Relaxed structures: I41/amd TiO2(101) on I-42d SiO2(100)

4 cells of TiO2(101) on 2 of SiO2(100), with [010] along [001]; the film is strained by −3.6% and −4.6% in the plane and +4.4% along its normal. The learned potential PET-MAD placed the film on the substrate, for up to three pairs of terminations. DFT then relaxed up to 6 Å on each side of the interface, with the rest of the substrate held and the rest of the film rigid, and the same atoms of each slab alone.

The interface (160 O, 32 Si and 48 Ti atoms), relaxed in r2SCAN+rVV10:
240
Lattice="0 7.2981 0 -9.7713 0 0 0 0 56" pbc="T T F"
O -5.684 0.757 7.439
O -0.798 0.757 7.439
O -8.704 2.741 8.113
O -3.818 2.741 8.113
Si -5.054 1.635 8.497
Si -0.168 1.635 8.497
Si -7.601 3.279 9.076
Si -2.716 3.279 9.076
O -6.146 2.753 9.226
O -1.26 2.753 9.226
O -9.229 1.015 9.875
O -4.343 1.015 9.875
O -7.909 4.591 9.896
O -3.023 4.591 9.896
O -6.028 6.358 10.553
O -1.142 6.358 10.553
Si -9.73 0.046 11.061
Si -4.845 0.046 11.061
Si -7.282 5.525 11.106
Si -2.396 5.525 11.106
O -8.48 6.47 11.596
O -3.594 6.47 11.596
O -5.414 0.913 12.302
O -0.528 0.913 12.302
O -6.803 4.554 12.294
O -1.917 4.554 12.294
O -8.55 2.737 13
O -3.664 2.737 13
Si -4.886 1.825 13.527
Si 0 1.825 13.527
Si -7.329 3.649 13.527
Si -2.443 3.649 13.527
O -6.107 2.737 14.054
O -1.221 2.737 14.054
O -9.244 0.912 14.749
O -4.359 0.912 14.749
O -7.856 4.561 14.749
O -2.97 4.561 14.749
O -6.107 6.386 15.443
O -1.221 6.386 15.443
Si -4.886 0 15.97
Si 0 0 15.97
Si -7.329 5.474 15.97
Si -2.443 5.474 15.97
O -8.55 6.386 16.497
O -3.664 6.386 16.497
O -5.413 0.912 17.191
O -0.527 0.912 17.191
O -6.801 4.561 17.191
O -1.916 4.561 17.191
O -8.55 2.737 17.886
O -3.664 2.737 17.886
Si -4.886 1.825 18.413
Si 0 1.825 18.413
Si -7.329 3.649 18.413
Si -2.443 3.649 18.413
O -6.107 2.737 18.94
O -1.221 2.737 18.94
O -9.244 0.912 19.634
O -4.359 0.912 19.634
O -7.856 4.561 19.634
O -2.97 4.561 19.634
O -6.107 6.386 20.328
O -1.221 6.386 20.328
Si -4.886 0 20.856
Si 0 0 20.856
Si -7.329 5.474 20.856
Si -2.443 5.474 20.856
O -8.54 6.387 21.389
O -3.664 6.375 21.374
O -6.839 4.37 21.936
O -1.869 4.532 22.004
O -0.476 0.888 22.136
O -5.357 0.833 22.163
O -3.726 2.78 22.699
O -8.573 2.639 23.116
Si -2.514 3.704 23.216
Si -7.285 3.597 23.287
Si -4.834 1.801 23.357
Si -0.142 1.793 23.447
O -1.336 2.804 23.795
O -6.087 2.679 23.857
O -7.567 4.802 24.3
O -3.032 4.762 24.323
O -4.185 1.05 24.641
O -0.102 0.932 24.808
O -0.742 5.728 25.298
O -5.516 6.271 25.355
Si -6.986 5.631 25.539
Si -2.256 5.23 25.66
O -8.003 6.859 25.738
Si -9.604 6.987 25.785
Si -4.444 0.054 25.906
O -3.036 6.561 26.264
O -2.179 3.918 26.61
O -7.019 4.669 26.807
O -4.988 0.905 27.212
O -0.165 7.121 27.38
O -9.529 3.136 27.875
O -4.57 5.088 28.007
Ti -1.516 3.31 28.196
O -1.994 1.447 28.444
Ti -6.296 4.847 28.451
Ti -6.226 1.235 28.592
O -6.748 6.724 28.647
O -6.65 3.016 28.713
Ti -1.413 6.93 28.698
O -1.739 5.12 28.817
O -8.097 1.24 29.32
O -3.277 3.253 29.39
Ti -8.617 3.069 29.463
O -8.203 4.923 29.455
O -3.2 6.937 29.498
Ti -3.642 5.092 29.587
Ti -3.397 1.49 29.799
Ti -8.299 6.717 29.791
O -5.241 1.288 30.16
O -0.386 6.976 30.227
O -0.563 3.064 30.271
O -5.432 4.994 30.344
O -3.193 1.418 31.61
O -8.131 3.105 31.561
O -3.24 5.034 31.587
O -8.075 6.81 31.597
Ti -0.119 3.17 32.083
Ti -5.013 4.984 32.147
Ti -5.03 1.339 32.269
O -5.399 3.143 32.328
O -0.514 5.017 32.286
O -5.403 6.835 32.343
Ti -0.15 6.829 32.263
O -0.511 1.335 32.392
O -6.77 1.337 33.174
O -1.903 3.176 33.168
O -6.791 4.996 33.166
O -1.898 6.827 33.153
Ti -2.288 1.345 33.337
Ti -7.173 3.17 33.337
Ti -2.288 4.994 33.337
Ti -7.173 6.819 33.337
O -4.077 1.335 33.976
O -8.963 3.159 33.976
O -4.077 4.984 33.976
O -8.963 6.808 33.976
O -1.915 1.357 35.234
O -6.801 3.182 35.234
O -1.915 5.006 35.234
O -6.801 6.831 35.234
Ti -3.704 1.347 35.862
Ti -8.59 3.171 35.862
Ti -3.704 4.996 35.862
Ti -8.59 6.82 35.862
O -8.939 1.346 36.081
O -4.053 3.171 36.081
O -8.939 4.995 36.081
O -4.053 6.82 36.081
O -5.488 1.346 36.805
O -0.603 3.171 36.805
O -5.488 4.995 36.805
O -0.603 6.82 36.805
Ti -0.953 1.345 37.011
Ti -5.838 3.17 37.011
Ti -0.953 4.994 37.011
Ti -5.838 6.819 37.011
O -2.742 1.335 37.649
O -7.628 3.159 37.649
O -2.742 4.984 37.649
O -7.628 6.808 37.649
O -0.581 1.357 38.908
O -5.466 3.182 38.908
O -0.581 5.006 38.908
O -5.466 6.831 38.908
Ti -2.37 1.347 39.536
Ti -7.255 3.171 39.536
Ti -2.37 4.996 39.536
Ti -7.255 6.82 39.536
O -7.604 1.346 39.754
O -2.718 3.171 39.754
O -7.604 4.995 39.754
O -2.718 6.82 39.754
O -4.153 1.346 40.479
O -9.039 3.171 40.479
O -4.153 4.995 40.479
O -9.039 6.82 40.479
Ti -9.389 1.345 40.684
Ti -4.504 3.17 40.684
Ti -9.389 4.994 40.684
Ti -4.504 6.819 40.684
O -1.407 1.335 41.323
O -6.293 3.159 41.323
O -1.407 4.984 41.323
O -6.293 6.808 41.323
O -9.017 1.357 42.581
O -4.131 3.182 42.581
O -9.017 5.006 42.581
O -4.131 6.831 42.581
Ti -1.035 1.347 43.209
Ti -5.921 3.171 43.209
Ti -1.035 4.996 43.209
Ti -5.921 6.82 43.209
O -6.269 1.346 43.428
O -1.383 3.171 43.428
O -6.269 4.995 43.428
O -1.383 6.82 43.428
O -2.819 1.348 44.16
O -7.704 3.173 44.16
O -2.819 4.997 44.16
O -7.704 6.822 44.16
Ti -8.105 1.347 44.305
Ti -3.22 3.172 44.305
Ti -8.105 4.996 44.305
Ti -3.22 6.821 44.305
O -0.062 1.345 44.971
O -4.948 3.169 44.971
O -0.062 4.994 44.971
O -4.948 6.818 44.971
O -7.672 1.346 46.231
O -2.787 3.17 46.231
O -7.672 4.995 46.231
O -2.787 6.819 46.231
Ti -9.502 1.344 46.999
O -5.039 1.345 46.959
Ti -4.617 3.169 46.999
O -0.153 3.17 46.959
Ti -9.502 4.993 46.999
O -5.039 4.994 46.959
Ti -4.617 6.818 46.999
O -0.153 6.819 46.959
Ti -6.85 1.344 47.846
Ti -1.964 3.169 47.846
Ti -6.85 4.993 47.846
Ti -1.964 6.818 47.846
O -1.437 1.344 48.129
O -6.323 3.169 48.129
O -1.437 4.993 48.129
O -6.323 6.818 48.129
O -8.49 1.344 48.562
O -3.605 3.169 48.562
O -8.49 4.993 48.562
O -3.605 6.818 48.562

The strained slab of I41/amd TiO2(101) alone (96 O and 48 Ti atoms), relaxed in r2SCAN+rVV10:
144
Lattice="0 7.2981 0 -9.7713 0 0 0 0 33.6" pbc="T T F"
O -4.59 1.346 6.507
O -9.475 3.171 6.507
O -4.59 4.995 6.507
O -9.475 6.819 6.507
O -1.868 1.345 6.963
O -6.754 3.17 6.964
O -1.868 4.994 6.964
O -6.754 6.819 6.963
Ti -6.22 1.345 7.227
Ti -1.334 3.169 7.227
Ti -6.219 4.994 7.227
Ti -1.334 6.818 7.227
O -8.05 1.345 8.117
Ti -3.577 1.345 8.074
Ti -8.462 3.17 8.075
O -3.164 3.17 8.117
O -8.05 4.995 8.117
Ti -3.577 4.994 8.075
Ti -8.462 6.819 8.075
O -3.164 6.819 8.117
O -5.405 1.343 8.842
O -0.52 3.168 8.842
O -5.405 4.993 8.842
O -0.52 6.817 8.842
O -3.242 1.347 10.114
O -8.127 3.171 10.114
O -3.242 4.995 10.114
O -8.127 6.82 10.114
Ti -4.976 1.344 10.776
Ti -0.091 3.168 10.776
Ti -4.976 4.993 10.776
Ti -0.091 6.817 10.776
O -0.514 1.343 10.874
O -5.4 3.168 10.873
O -0.514 4.992 10.873
O -5.399 6.817 10.873
O -6.78 1.345 11.722
O -1.894 3.169 11.722
O -6.779 4.994 11.722
O -1.894 6.818 11.722
Ti -2.281 1.344 11.858
Ti -7.166 3.169 11.858
Ti -2.281 4.993 11.858
Ti -7.166 6.818 11.858
O -4.07 1.334 12.497
O -8.955 3.159 12.497
O -4.07 4.983 12.497
O -8.955 6.808 12.497
O -1.908 1.357 13.756
O -6.794 3.181 13.756
O -1.908 5.006 13.756
O -6.794 6.83 13.756
Ti -3.697 1.346 14.384
Ti -8.583 3.171 14.384
Ti -3.697 4.995 14.384
Ti -8.583 6.82 14.384
O -8.932 1.345 14.602
O -4.046 3.17 14.602
O -8.932 4.994 14.602
O -4.046 6.819 14.602
O -5.481 1.345 15.327
O -0.596 3.17 15.327
O -5.481 4.994 15.327
O -0.596 6.819 15.327
Ti -0.946 1.344 15.532
Ti -5.831 3.169 15.532
Ti -0.946 4.993 15.532
Ti -5.831 6.818 15.532
O -2.735 1.334 16.171
O -7.621 3.159 16.171
O -2.735 4.983 16.171
O -7.621 6.808 16.171
O -0.573 1.357 17.429
O -5.459 3.181 17.429
O -0.573 5.006 17.429
O -5.459 6.83 17.429
Ti -2.363 1.346 18.057
Ti -7.248 3.171 18.057
Ti -2.363 4.995 18.057
Ti -7.248 6.82 18.057
O -7.597 1.345 18.276
O -2.711 3.17 18.276
O -7.597 4.994 18.276
O -2.711 6.819 18.276
O -4.146 1.345 19
O -9.032 3.17 19
O -4.146 4.994 19
O -9.032 6.819 19
Ti -9.382 1.344 19.205
Ti -4.497 3.169 19.205
Ti -9.382 4.993 19.205
Ti -4.497 6.818 19.205
O -1.4 1.334 19.844
O -6.286 3.159 19.844
O -1.4 4.983 19.844
O -6.286 6.808 19.844
O -9.01 1.357 21.102
O -4.124 3.181 21.102
O -9.01 5.006 21.102
O -4.124 6.83 21.102
Ti -1.028 1.346 21.73
Ti -5.913 3.171 21.73
Ti -1.028 4.995 21.73
Ti -5.913 6.82 21.73
O -6.262 1.345 21.949
O -1.376 3.17 21.949
O -6.262 4.994 21.949
O -1.376 6.819 21.949
O -2.812 1.347 22.682
O -7.697 3.172 22.682
O -2.812 4.996 22.682
O -7.697 6.821 22.682
Ti -8.098 1.346 22.827
Ti -3.213 3.171 22.827
Ti -8.098 4.995 22.827
Ti -3.213 6.82 22.827
O -0.055 1.344 23.492
O -4.941 3.169 23.492
O -0.055 4.993 23.492
O -4.941 6.818 23.492
O -7.665 1.345 24.753
O -2.78 3.17 24.753
O -7.665 4.994 24.753
O -2.78 6.819 24.753
Ti -9.495 1.343 25.52
O -5.032 1.344 25.481
Ti -4.609 3.168 25.52
O -0.146 3.169 25.481
Ti -9.495 4.992 25.52
O -5.032 4.993 25.481
Ti -4.609 6.817 25.52
O -0.146 6.818 25.481
Ti -6.843 1.344 26.367
Ti -1.957 3.168 26.367
Ti -6.843 4.993 26.367
Ti -1.957 6.817 26.367
O -1.43 1.343 26.651
O -6.316 3.168 26.651
O -1.43 4.992 26.651
O -6.316 6.817 26.651
O -8.483 1.344 27.083
O -3.598 3.168 27.083
O -8.483 4.993 27.083
O -3.598 6.817 27.083
